Relaxed surfaces of BaGe3Mn3Co8As2 (P-4m2)

Miller indices refer to the conventional cell with roughly a = 4.1 Å, c = 14.8 Å. A slab's termination, or an adsorbate's site, needn't be the most stable one. Unless it was free, the lattice is the bulk crystal's, which may come from another functional.

A (001) slab with As2BaCo8Ge3Mn beyond the crystal's formula (8 As, 4 Ba, 32 Co, 12 Ge and 10 Mn atoms, net moment 80.5 μB), relaxed in r2SCAN:
66
Lattice="5.7297 0 0 0 5.7297 0 0 0 46.0649" pbc="T T F"
Ba 2.822 5.685 8.631
As 2.78 2.876 10.028
As 0.012 5.645 10.028
Mn 4.347 1.481 11.238
Co 1.412 1.407 11.377
Co 4.274 4.276 11.377
Co 2.795 2.913 12.599
Co 0.05 5.658 12.598
Ge 2.794 5.658 12.649
Ge 0.108 2.971 12.651
Co 4.305 1.438 13.941
Co 1.431 1.423 14.04
Co 4.29 4.295 14.039
Co 1.444 4.307 14.099
Mn 2.889 0.022 15.466
Ge 5.723 0.008 15.469
Ge 2.875 2.856 15.469
Mn 5.717 2.851 15.463
Co 1.437 1.435 16.917
Co 4.303 1.436 16.915
Co 1.438 4.301 16.9
Co 4.302 4.3 16.917
Co 0.005 0.002 18.346
Ge 2.867 0 18.251
Ge 0.009 2.871 18.251
Co 2.869 2.868 18.346
Co 1.437 4.3 19.647
Co 4.301 1.434 19.65
Mn 1.438 1.434 19.841
Mn 4.301 4.3 19.841
As 0.006 0 21.18
As 2.867 2.869 21.18
Ba 2.869 0 23.032
Ba 0.005 2.865 23.032
As 0.006 0 24.885
As 2.867 2.861 24.885
Mn 4.301 1.43 26.224
Mn 1.438 4.296 26.223
Co 1.437 1.43 26.418
Co 4.301 4.295 26.415
Co 2.869 2.862 27.719
Co 0.005 5.728 27.719
Ge 2.867 0 27.814
Ge 0.009 2.858 27.814
Co 4.302 1.43 29.148
Co 1.437 4.295 29.148
Co 4.303 4.293 29.15
Co 1.438 1.429 29.165
Ge 2.875 2.874 30.596
Mn 5.717 2.879 30.602
Mn 2.889 5.708 30.598
Ge 5.723 5.721 30.596
Co 1.444 1.423 31.966
Co 4.29 1.435 32.025
Co 1.431 4.306 32.025
Co 4.305 4.291 32.123
Ge 2.794 0.072 33.416
Ge 0.108 2.759 33.414
Co 0.05 0.072 33.467
Co 2.795 2.817 33.466
Co 4.274 1.454 34.688
Co 1.412 4.323 34.688
Mn 4.347 4.249 34.827
As 0.012 0.085 36.037
As 2.78 2.854 36.036
Ba 2.822 0.044 37.434

A (001) slab (4 As, 2 Ba, 16 Co, 6 Ge and 6 Mn atoms, net moment 45.1 μB), relaxed in r2SCAN:
34
Lattice="5.7297 0 0 0 5.7297 0 0 0 30.9325" pbc="T T F"
Ba 2.865 0 8.322
As 0 0 9.718
As 2.865 2.865 9.718
Mn 4.346 1.481 11.073
Mn 1.384 4.249 11.073
Co 1.455 1.41 11.279
Co 4.275 4.32 11.279
Co 0 0 12.581
Co 2.865 2.865 12.581
Ge 2.865 0 12.666
Ge 0 2.865 12.696
Co 1.437 1.427 14.023
Co 4.296 1.431 14.011
Co 1.434 4.299 14.011
Co 4.292 4.302 14.023
Ge 0 0 15.466
Mn 2.865 0 15.468
Mn 0 2.865 15.465
Ge 2.865 2.865 15.466
Co 1.431 1.434 16.921
Co 4.302 1.437 16.91
Co 1.427 4.292 16.91
Co 4.299 4.296 16.921
Ge 2.865 0 18.237
Ge 0 2.865 18.266
Co 0 0 18.351
Co 2.865 2.865 18.351
Co 4.32 1.455 19.653
Co 1.41 4.275 19.653
Mn 1.481 1.384 19.86
Mn 4.249 4.346 19.86
As 0 0 21.214
As 2.865 2.865 21.214
Ba 0 2.865 22.61

A (001) slab with As4Ba2Co16Ge6Mn2 beyond the crystal's formula (8 As, 4 Ba, 32 Co, 12 Ge and 8 Mn atoms, net moment 75.1 μB), relaxed in r2SCAN:
64
Lattice="5.7297 0 0 0 5.7297 0 0 0 46.0649" pbc="T T F"
Ba 2.112 5.003 9.303
As 5.148 0.532 10.219
As 3.37 2.31 10.219
Co 1.388 1.49 11.38
Co 4.329 4.279 11.38
Co 0 0.032 12.585
Co 2.87 2.891 12.585
Ge 2.829 5.72 12.623
Ge 0.028 2.919 12.673
Co 1.441 1.461 14.043
Co 4.289 1.451 14.013
Co 1.434 4.325 14.025
Co 4.299 4.332 14.043
Ge 0.003 0.027 15.466
Mn 2.867 0.028 15.465
Ge 2.865 2.894 15.466
Mn 5.725 2.886 15.465
Co 1.433 1.459 16.915
Co 4.297 1.458 16.907
Co 1.432 4.323 16.906
Co 4.298 4.324 16.915
Ge 2.864 0.025 18.247
Ge 0 2.891 18.247
Co 0 0.026 18.346
Co 2.865 2.891 18.346
Co 4.297 1.459 19.646
Co 1.432 4.324 19.648
Mn 1.433 1.459 19.839
Mn 4.298 4.324 19.838
As 0 0.027 21.18
As 2.866 2.892 21.18
Ba 2.865 0.027 23.032
Ba 0 2.89 23.032
As 0 0.027 24.885
As 2.864 2.892 24.885
Mn 4.297 1.459 26.226
Mn 1.432 4.324 26.227
Co 1.433 1.459 26.419
Co 4.298 4.324 26.417
Co 0 0.026 27.719
Co 2.865 2.891 27.719
Ge 2.866 0.025 27.818
Ge 0 2.891 27.818
Co 4.296 1.459 29.15
Co 1.432 4.324 29.15
Co 1.433 1.458 29.158
Co 4.298 4.323 29.159
Mn 2.863 0.028 30.6
Ge 5.726 0.027 30.599
Mn 0.005 2.886 30.6
Ge 2.865 2.894 30.599
Co 4.288 1.461 32.022
Co 1.43 4.332 32.022
Co 4.296 4.325 32.04
Co 1.44 1.451 32.052
Ge 5.702 2.919 33.392
Ge 2.9 5.72 33.441
Co 0 0.032 33.48
Co 2.859 2.891 33.48
Co 4.342 1.49 34.685
Co 1.401 4.279 34.685
As 0.581 0.532 35.846
As 2.359 2.31 35.846
Ba 3.618 5.003 36.762
